Relaxed surfaces of BaLaPd2Sb2 (P-3m1)

Miller indices refer to the conventional cell with roughly a = 4.6 Å, c = 9.1 Å. A slab's termination, or an adsorbate's site, needn't be the most stable one. Unless it was free, the lattice is the bulk crystal's, which may come from another functional.

A (0001) slab with Ba beyond the crystal's formula (2 Ba, 1 La, 2 Pd and 2 Sb atoms), relaxed in r2SCAN:
7
Lattice="4.6073 0 0 -2.3037 3.99 0 0 0 24.9197" pbc="T T F"
Ba 0 0 8.249
Sb 2.304 1.33 10.389
Pd 0 2.66 10.461
La 0 0 12.46
Pd 2.304 1.33 14.459
Sb 0 2.66 14.531
Ba 0 0 16.67

A (0001) slab (4 Ba, 4 La, 8 Pd and 8 Sb atoms), relaxed in r2SCAN:
24
Lattice="4.6073 0 0 0 7.9801 0 0 0 34.0393" pbc="T T F"
Ba 0 0.009 8.351
Sb 2.304 1.371 10.338
Sb 0 5.264 10.267
Pd 0 2.635 10.5
Pd 2.304 6.661 10.452
La 2.304 4.005 12.426
La 0 7.959 12.491
Pd 2.304 1.325 14.474
Pd 0 5.32 14.495
Sb 0 2.662 14.581
Sb 2.304 6.642 14.598
Ba 0 0 17.02
Ba 2.304 3.99 17.02
Sb 2.304 1.338 19.441
Pd 0 2.66 19.545
Sb 0 5.318 19.459
Pd 2.304 6.655 19.565
La 0 0.022 21.548
La 2.304 3.975 21.613
Pd 0 5.345 23.539
Pd 2.304 1.319 23.587
Sb 2.304 6.609 23.701
Sb 0 2.716 23.772
Ba 0 7.971 25.689

A (0001) slab with Ba2Pd2Sb6 beyond the crystal's formula (4 Ba, 2 La, 6 Pd and 10 Sb atoms), relaxed in r2SCAN:
22
Lattice="4.6073 0 0 0 7.9801 0 0 0 29.9533" pbc="T T F"
Sb 0 5.212 6.936
Pd 2.304 1.325 7.836
Sb 0 2.583 8.116
Sb 2.304 6.689 8.076
Ba 2.304 3.993 10.392
Ba 0 0.016 10.45
Sb 0 5.319 12.843
Sb 2.304 1.334 12.878
Pd 0 2.661 12.913
Pd 2.304 6.652 12.934
La 0 0 14.977
La 2.304 3.99 14.977
Pd 2.304 1.329 17.02
Pd 0 5.319 17.041
Sb 0 2.661 17.11
Sb 2.304 6.646 17.075
Ba 0 7.964 19.503
Ba 2.304 3.987 19.561
Sb 0 5.397 21.837
Sb 2.304 1.291 21.877
Pd 2.304 6.655 22.117
Sb 0 2.768 23.017
